Relaxed structures: amorphous C45B20Si20N15 at 2.854 g/cm³

A learned potential made each cell by melting and quenching, and DFT then relaxed it at 0 K.

A cell of the glass, at a fixed density (B19C44N15Si20), relaxed in r2SCAN+rVV10:
98
Lattice="9.5685 0 0 0 9.5685 0 0 0 9.5685" pbc="T T T"
C 4.908 1.413 0.205
Si 1.871 6.584 0.401
Si 0.798 9.438 0.545
B 3.04 9.363 0.532
B 5.883 2.793 0.572
C 5.102 7.859 0.843
C 2.309 2.403 0.918
B 4.426 6.447 0.976
Si 7.563 8.785 0.966
C 3.371 3.306 1.057
C 7.272 2.072 1.178
N 8.316 5.502 1.303
C 2.06 0.971 1.418
N 9.198 8.51 1.442
C 4.199 8.9 1.514
B 5.178 0.615 1.568
B 6.88 6.044 1.566
C 6.849 0.713 1.721
C 6.393 7.595 1.718
C 4.765 3.317 1.773
N 1.327 6.754 2.032
B 8.083 2.616 2.31
N 4.055 6.034 2.399
B 0.095 7.483 2.389
Si 8.37 4.444 2.637
C 3.541 8.585 2.929
Si 4.904 4.689 2.978
Si 2.706 6.918 3.027
C 7.281 0.539 3.141
Si 4.867 1.935 3.051
N 6.716 5.27 3.097
Si 2.452 0.513 3.211
C 6.093 7.942 3.208
C 8.204 1.64 3.561
N 3.297 1.909 3.841
N 0.128 4.439 3.757
B 4.652 7.979 3.838
C 9.031 7.266 3.882
C 6.634 9.168 3.886
B 0.148 1.589 4.073
Si 7.202 6.773 4.054
B 0.519 3.15 4.328
N 5.882 2.391 4.492
B 3.006 3.103 4.548
N 4.057 4.224 4.509
C 1.097 0.376 4.609
B 7.315 2.506 4.587
N 2.087 6.465 4.565
Si 0.465 5.858 4.673
Si 9.348 8.708 5.201
C 4.326 7.522 5.35
B 3.007 6.707 5.612
Si 5.073 3.455 5.697
Si 6.686 8.961 5.714
C 1.956 3.207 5.806
C 7.754 3.511 5.772
C 6.938 7.023 5.848
C 1.77 0.712 5.887
C 0.459 2.899 5.909
N 8.109 0.228 6.091
B 4.145 8.838 6.235
B 5.465 6.858 6.284
C 0.013 5.279 6.412
C 6.658 3.838 6.514
C 1.307 1.904 6.569
C 9.027 3.798 6.577
C 2.793 0.019 6.73
Si 8.367 6.588 6.945
C 0.052 7.987 6.939
N 5.379 9.283 6.86
N 4.015 3.419 7.13
B 2.596 3.7 7.126
C 2.609 6.389 7.089
B 1.243 5.588 7.417
Si 1.76 8.039 7.582
C 5.054 6.396 7.701
Si 8.596 9.353 7.71
C 6.978 3.705 7.898
C 2.955 0.862 7.988
C 8.416 3.585 8.11
C 3.739 6.25 8.059
B 1.482 1.611 8.196
B 4.507 3.767 8.434
N 7.774 6.232 8.502
Si 5.544 8.96 8.637
C 0.111 0.786 8.703
C 1.979 4.061 8.695
N 7.266 9.019 8.799
C 4.019 0.805 8.9
C 5.98 3.79 8.894
C 1.03 5.32 8.936
Si 6.176 5.758 9.062
C 1.424 2.785 9.316
Si 8.841 5.143 9.268
Si 9.046 2.358 9.395
C 3.342 4.263 9.415
C 2.009 8.287 9.354
C 3.526 5.787 9.496

A cell of the glass, at a fixed density (B21C46N15Si20), relaxed in r2SCAN+rVV10:
102
Lattice="9.6642 0 0 0 9.6642 0 0 0 9.6642" pbc="T T T"
Si 3.155 6.243 0.042
C 4.124 7.943 0.029
C 9.118 4.271 0.129
Si 5.725 7.091 0.122
B 1.509 0.954 0.382
B 5.48 3.089 0.521
C 3.148 0.787 0.578
Si 8.068 8.951 0.578
N 6.769 2.414 0.653
B 8.046 6.695 0.81
N 1.349 2.143 1.123
B 3.796 9.101 1.083
C 8.308 5.178 1.175
C 9.254 7.646 1.21
B 2.671 1.943 1.644
Si 0.054 3.158 1.583
C 5.107 4.229 1.612
N 6.836 9.572 1.634
B 3.93 5.357 1.679
N 6.446 6.854 1.664
Si 7.048 1.577 2.124
Si 6.694 5.169 2.122
N 8.684 1.973 2.5
N 0.766 4.379 2.515
C 0.139 7.143 2.591
Si 6.093 8.296 2.562
C 4.248 8.652 2.59
B 9.387 5.487 2.68
B 3.095 7.462 2.73
N 3.632 6.089 2.85
C 1.587 7.796 2.842
C 3.031 2.613 3.017
Si 4.728 3.29 3.138
N 6.034 2.16 3.411
B 8.795 8.073 3.446
C 1.412 8.924 3.639
Si 1.643 3.649 3.738
Si 9.16 1.211 4.009
C 7.008 5.393 3.985
C 7.249 8.14 3.951
C 0.038 9.124 4.048
Si 4.176 0.034 4.106
C 8.539 5.169 4.094
B 3.248 1.673 4.26
Si 3.585 5.711 4.528
C 2.345 9.626 4.533
C 0.794 2.302 4.8
C 4.78 4.332 4.799
B 6.848 9.365 4.838
C 6.251 4.584 4.927
N 2.115 4.87 4.937
B 6.873 6.859 4.878
Si 6.49 2.182 5.123
C 7.766 0.922 5.202
B 8.587 4.056 5.211
B 1.831 1.253 5.366
N 3.681 7.185 5.379
C 9.024 5.708 5.467
C 5.414 9.406 5.47
C 9.566 3.013 5.668
C 7.143 3.816 5.74
Si 5.277 7.604 5.792
B 2.691 8.285 5.763
Si 3.708 3.032 5.856
Si 9.404 8.285 5.878
C 8.14 6.798 6.029
Si 1.079 5.621 6.123
C 5.137 2.056 6.447
B 8.304 0.16 6.482
C 1.381 7.495 6.455
C 5.194 0.571 6.745
C 2.031 0.943 6.86
C 2.766 9.281 7.086
Si 0.095 2.882 7.477
N 5.612 7.731 7.477
C 2.607 3.394 7.555
Si 6.999 3.684 7.581
Si 7.162 6.874 7.635
C 1.705 8.361 7.648
C 6.356 0.953 7.706
N 1.283 4.269 7.686
C 4.089 0.115 7.796
C 7.672 0.509 7.83
C 1.043 1.372 7.925
C 2.458 1.923 7.928
C 5.744 2.346 7.852
C 6.501 5.244 8.136
B 4.632 8.443 8.306
B 3.792 3.83 8.382
N 4.08 5.198 8.599
C 8.466 3.331 8.66
C 0.817 8.6 8.681
C 3.635 1.323 8.785
C 5.384 5.596 8.801
C 4.643 2.596 8.884
C 0.491 0.409 8.985
C 8.572 0.663 9.14
B 0.776 4.958 9.1
N 7.387 7.55 9.263
B 7.893 2.101 9.425
N 1.421 6.192 9.448
B 0.568 7.456 9.657

A cell of the glass, at a fixed density (B19C44N15Si20), relaxed in r2SCAN+rVV10:
98
Lattice="9.5685 0 0 0 9.5685 0 0 0 9.5685" pbc="T T T"
C 5.354 8.292 0.184
C 2.771 2.855 0.321
C 4.211 2.569 0.468
B 4.318 1.006 0.573
C 9.272 2.585 0.616
C 2.862 0.372 0.753
C 4.505 5.304 0.823
C 5.009 3.852 0.897
C 6.36 7.692 0.896
B 7.927 8.133 0.934
N 8.746 9.423 0.93
C 0.751 3.798 0.954
C 1.846 7.57 1.172
B 2.081 1.572 1.329
C 2.133 3.375 1.433
Si 8.215 5.448 1.472
C 2.359 8.759 1.607
Si 9.105 1.224 1.894
B 5.903 6.515 1.852
C 8.616 7.139 1.992
C 0.221 4.698 2.051
B 5.921 3.825 2.161
B 4.151 6.075 2.18
N 6.624 5.186 2.309
Si 0.789 6.473 2.34
C 1.284 1.128 2.571
B 2.788 3.808 2.867
C 5.044 7.194 3.017
C 2.092 9.363 2.968
C 6.095 2.701 3.173
C 3.448 5.184 3.18
B 4.706 8.777 3.258
C 7.132 0.036 3.424
C 3.445 0.183 3.406
C 5.231 1.616 3.413
B 0.103 3.74 3.385
C 5.805 0.245 3.454
C 8.056 1.193 3.532
C 3.789 1.531 3.639
Si 8.115 7.975 3.561
B 1.227 2.252 3.727
C 7.408 2.456 4.01
C 2.824 2.699 3.98
C 8.22 3.761 3.959
N 1.035 6.643 4.114
Si 6.822 5.156 4.16
C 4.014 5.54 4.437
C 5.172 6.439 4.38
Si 1.333 8.322 4.388
N 9.313 8.866 4.436
B 9.167 0.719 4.526
N 7.784 6.607 4.711
N 9.388 4.285 4.992
C 0.625 1.582 5.255
Si 9.396 6.023 5.256
C 2.786 3.407 5.439
N 6.109 4.207 5.441
B 3.196 4.922 5.594
Si 6.701 2.611 5.751
Si 6.17 7.319 5.902
N 1.996 8.625 5.918
Si 0.899 3.22 5.958
N 5.255 1.655 6.133
N 4.735 8.282 6.447
N 7.088 8.881 6.357
Si 1.385 0.55 6.598
Si 5.603 0.113 6.71
Si 3.828 2.533 6.729
C 2.905 5.868 6.844
Si 3.164 7.727 6.791
N 9.516 6.269 6.98
Si 6.117 4.584 7.085
N 6.608 6.217 7.22
C 7.245 3.123 7.533
C 2.754 1.345 7.671
Si 7.872 9.359 7.824
C 0.034 0.51 7.943
C 0.698 3.3 7.881
C 4.547 3.893 7.867
B 3.778 5.215 8
Si 1.396 6.03 8.028
Si 8.107 6.369 8.038
B 6.357 2.315 8.524
C 2.92 8.226 8.534
C 6.43 0.756 8.639
B 1.948 2.404 8.603
B 2.927 0.194 8.742
B 0.345 1.858 8.785
Si 8.539 3.517 8.757
N 8.249 7.887 8.81
B 1.106 4.342 8.983
C 5.168 3.183 9.074
C 1.648 7.565 9.194
Si 0.187 8.768 9.227
N 8.188 5.178 9.294
C 4.095 5.995 9.297
B 4.098 7.542 9.292
C 5.474 0.149 9.477

A cell of the glass, at a fixed density (B21C46N15Si20), relaxed in r2SCAN+rVV10:
102
Lattice="9.6642 0 0 0 9.6642 0 0 0 9.6642" pbc="T T T"
Si 8.385 1.74 0.128
C 5.728 2.352 0.085
B 5.845 8.108 0.22
C 2.307 4.88 0.252
C 6.67 1.417 0.428
Si 2.691 2.974 0.473
C 8.626 3.444 0.528
B 6.363 6.005 0.491
B 7.961 7.72 0.473
N 2.039 9.478 0.531
C 4.427 2.173 0.749
C 9.34 5.776 0.806
Si 3.599 8.838 0.873
Si 3.817 5.594 1.063
B 6.028 0.312 1.191
B 1.137 5.322 1.169
Si 0.529 9.248 1.299
C 4.536 0.701 1.404
N 9.329 1.083 1.516
C 6.28 8.444 1.707
C 8.313 3.75 1.841
C 8.435 5.296 2.047
C 7.028 5.975 1.983
C 3.481 7.269 1.95
C 7.48 7.499 1.955
C 2.605 2.695 2.291
B 4.286 2.951 2.256
N 4.28 4.576 2.504
C 9.166 1.762 2.69
C 1.279 5.393 2.679
C 5.104 0.821 2.85
C 8.178 2.768 2.896
N 0.498 8.49 3.001
B 6.229 9.386 2.985
B 2.028 1.56 3.068
Si 2.602 4.226 3.196
B 9.493 5.126 3.237
Si 5.806 5.28 3.336
Si 2.042 6.975 3.291
C 4.972 2.114 3.405
Si 8.419 8.044 3.448
N 2.571 0.35 3.55
C 3.996 7.488 3.457
C 0.527 1.687 3.728
Si 4.057 9.256 3.888
N 7.241 9.242 4.007
C 5.025 6.728 4.241
B 7.511 2.887 4.301
Si 1.08 0.022 4.355
C 6.36 3.938 4.5
N 9.335 4.559 4.59
B 5.228 2.757 4.76
N 2.315 3.933 4.836
N 8.688 7.127 4.821
Si 0.707 3.186 4.871
C 1.869 6.543 5.147
N 7.77 1.87 5.498
Si 0.092 5.99 5.508
C 5.416 7.046 5.548
Si 7.167 0.234 5.654
B 2.334 5.141 5.702
C 4.314 9.333 5.675
B 7.867 7.434 5.997
C 1.703 9.308 6.041
C 4.635 2.662 6.148
B 1.968 7.708 6.14
B 3.082 0.462 6.161
Si 6.564 4.645 6.179
C 6.627 6.518 6.327
C 4.792 8.091 6.394
N 0.525 2.764 6.489
C 5.538 9.538 6.514
C 3.409 1.917 6.605
N 8.129 8.754 6.598
Si 8.564 2.44 6.943
C 5.065 3.812 6.989
C 2.561 4.779 7.223
Si 2.024 2.999 7.298
B 4.107 4.938 7.343
C 9.519 5.864 7.346
C 7.711 4.017 7.51
C 1.176 9.165 7.492
C 1.609 7.703 7.588
N 3.603 0.886 7.788
B 6.279 6.676 7.827
B 4.809 0.136 7.929
C 4.361 7.57 7.868
Si 9.075 9.266 7.93
C 8.803 4.89 7.98
C 4.783 6.146 8.111
N 8.655 1.246 8.177
C 0.917 6.595 8.3
B 1.984 5.449 8.477
Si 6.012 3.788 8.62
Si 2.081 0.625 8.674
N 1.716 2.307 8.883
C 4.645 8.588 8.956
C 6.87 7.113 9.209
B 9.019 4.657 9.461
C 5.129 5.358 9.473
B 0.046 6.982 9.553
C 9.167 8.464 9.646

A cell of the glass, at a fixed density (B19C44N15Si20), relaxed in r2SCAN+rVV10:
98
Lattice="9.5685 0 0 0 9.5685 0 0 0 9.5685" pbc="T T T"
C 2.488 0.726 0.028
Si 2.531 7.64 0.043
C 5.56 0.342 0.136
N 6.852 3.443 0.233
Si 5.166 6.129 0.436
C 8.2 7.39 0.49
Si 0.905 1.607 0.71
C 3.436 1.448 0.823
C 1.93 3.429 0.79
C 9.398 5.209 0.84
C 6.327 8.902 0.752
N 1.113 8.149 0.882
N 3.857 7.091 0.992
C 4.694 0.885 1.149
B 1.301 4.8 1.312
B 2.903 2.646 1.679
Si 6.449 3.739 1.824
N 5.802 5.353 1.825
B 7.881 6.919 1.909
N 0.205 0.837 2.109
C 5.488 1.555 2.182
C 8.751 5.706 2.155
B 5.99 8.575 2.175
N 5.186 2.888 2.529
C 1.95 5.645 2.545
Si 0.819 8.814 2.458
B 4.731 0.14 2.621
N 8.033 3.106 2.632
Si 3.174 7.088 2.56
B 6.438 0.581 2.691
C 6.84 7.516 2.976
C 2.492 8.673 3.037
Si 8.792 1.666 3.248
C 2.898 2.601 3.232
C 3.297 0.149 3.298
Si 5.786 6.092 3.416
Si 0.425 6.204 3.442
Si 8.225 4.593 3.462
B 3.086 5.157 3.503
N 9.493 7.942 3.726
N 7.406 0.667 3.8
C 2.767 1.37 3.853
B 4.664 2.982 3.897
C 4.057 6.341 3.972
C 3.265 3.78 4.063
Si 7.846 8.407 4.19
N 6.719 4.922 4.264
N 9.533 4.886 4.578
C 0.193 1.725 4.834
B 1.778 1.74 5.019
B 6.706 1.343 5.058
C 5.501 2.359 5.099
Si 9.208 3.405 5.433
Si 6.794 3.716 5.507
B 2.831 3.822 5.561
Si 3.589 6.605 5.758
C 7.294 8.727 5.974
B 9.079 0.957 6.068
C 2.44 2.455 6.241
N 2.094 7.551 6.237
C 7.457 0.727 6.282
B 5.608 8.47 6.325
Si 4.251 1.752 6.384
C 2.79 5.064 6.438
C 4.216 9.478 6.429
C 5.22 6.858 6.675
Si 2.223 9.147 6.909
B 6.599 5.969 6.982
Si 1.333 6.228 7.147
C 8.152 8.072 7.065
C 0.378 0.393 7.245
C -0.001 3.335 7.166
C 7.006 4.407 7.205
C 7.931 6.694 7.23
B 1.582 3.059 7.459
C 6.98 0.566 7.742
C 8.561 4.371 7.799
B -0.001 1.877 7.911
C 8.997 5.865 7.863
C 5.253 7.728 7.864
C 9.186 8.801 7.967
B 4.37 9.064 7.954
C 4.876 2.144 8.134
Si 3.132 4.899 8.252
C 7.735 9.083 8.33
C 5.798 0.981 8.478
Si 5.838 3.72 8.458
N 2.203 6.263 8.676
C 2.911 9.22 8.68
C 2.361 3.282 8.814
C 6.154 7.25 8.838
B 3.55 2.288 8.938
N 4.674 4.893 8.925
N 9.203 2.096 9.278
C 9.118 6.331 9.34
C 7.182 8.198 9.387
Si 8.528 3.721 9.535
B 0.023 7.861 9.474

A cell of the glass, at a fixed density (B21C46N15Si20), relaxed in r2SCAN+rVV10:
102
Lattice="9.6642 0 0 0 9.6642 0 0 0 9.6642" pbc="T T T"
B 1.21 7.307 0
Si 0.742 2.836 0.104
C 6.449 7.826 0.325
N 8.77 3.301 0.359
Si 2.731 4.915 0.361
C 2.588 6.747 0.392
C 2.89 1.45 0.623
Si 8.308 4.953 0.617
C 8.848 8.858 0.66
C 0.673 8.624 0.801
B 5.979 9.198 0.83
C 6.952 0.787 1.015
N 6.622 5.053 0.99
C 4.112 0.982 1.344
C 8.248 0.216 1.427
C 4.576 9.334 1.499
C 1.734 2.01 1.559
Si 6.096 6.615 1.617
C 4.99 2.018 1.831
B 3.055 7.142 1.791
C 6.368 1.767 1.902
N 2.083 4.721 1.946
N 9.185 5.476 2.003
C 0.998 8.726 2.267
B 0.873 5.359 2.419
C 4.443 6.764 2.399
C 4.406 3.08 2.498
C 8.813 0.71 2.612
B 1.566 0.857 2.648
Si 2.567 3.274 2.595
B 4.395 8.34 2.634
C 7.131 2.478 2.81
C 2.098 7.907 2.817
N 6.997 6.991 3.064
C 0.259 9.635 3.174
C 8.339 1.867 3.262
C 6.618 3.659 3.385
C 5.181 3.918 3.37
Si 8.305 5.99 3.43
N 2.617 0.571 3.572
Si 4.361 5.615 3.869
Si 1.319 6.51 3.892
B 2.946 8.804 3.858
C 7.549 4.426 4.174
N 2.226 3.166 4.264
C 4.652 8.776 4.348
C 8.88 2.368 4.488
Si 6.19 7.608 4.483
N 9.376 6.729 4.563
C 5.311 0.407 4.73
Si 3.001 1.732 4.737
B 0.325 0.152 4.826
C 4.814 1.657 4.761
C 8.623 3.663 4.821
C 2.694 5.652 4.751
B 5.096 3.108 4.965
B 1.969 4.307 5.12
C 5.406 6.209 5.315
C 3.475 8.28 5.274
N 7.414 8.597 5.252
B 6.649 0.137 5.519
C 9.443 1.459 5.497
Si 6.6 4.919 5.726
B 3.301 6.691 5.789
Si 8.95 7.832 5.844
N 0.775 8.8 5.772
C 9.127 4.277 6.046
N 2.468 1.287 6.248
C 5.179 3.83 6.283
C 0.945 4.088 6.355
Si 2.377 9.208 6.434
C 6.887 1.085 6.726
B 8.415 1.295 6.746
Si 1.079 2.165 6.746
C 8.132 4.972 6.714
B 4.827 5.532 6.846
Si 5.7 2.406 7.335
C 3.225 6.098 7.256
Si 1.503 5.276 7.688
C 6.779 9.567 7.739
B 7.599 5.86 7.832
B 8.901 7.568 7.837
C 5.565 8.964 7.907
B 4.276 0.179 8.027
C 5.968 5.959 8.008
C 8.897 1.039 8.201
N 4.386 1.649 8.231
C 2.919 9.024 8.159
B 8.265 9.201 8.273
C 0.669 1.477 8.485
C 0.407 6.692 8.464
N 6.545 3.133 8.645
Si 3.567 7.336 8.6
B 5.551 7.462 8.684
C 8.597 6.401 8.993
N 1.538 4.191 9.07
B 3.768 2.457 9.25
Si 5.732 4.543 9.237
Si 1.825 0.235 9.304
Si 7.717 2.121 9.313
N 4.108 3.924 9.548
B 7.976 7.782 9.659
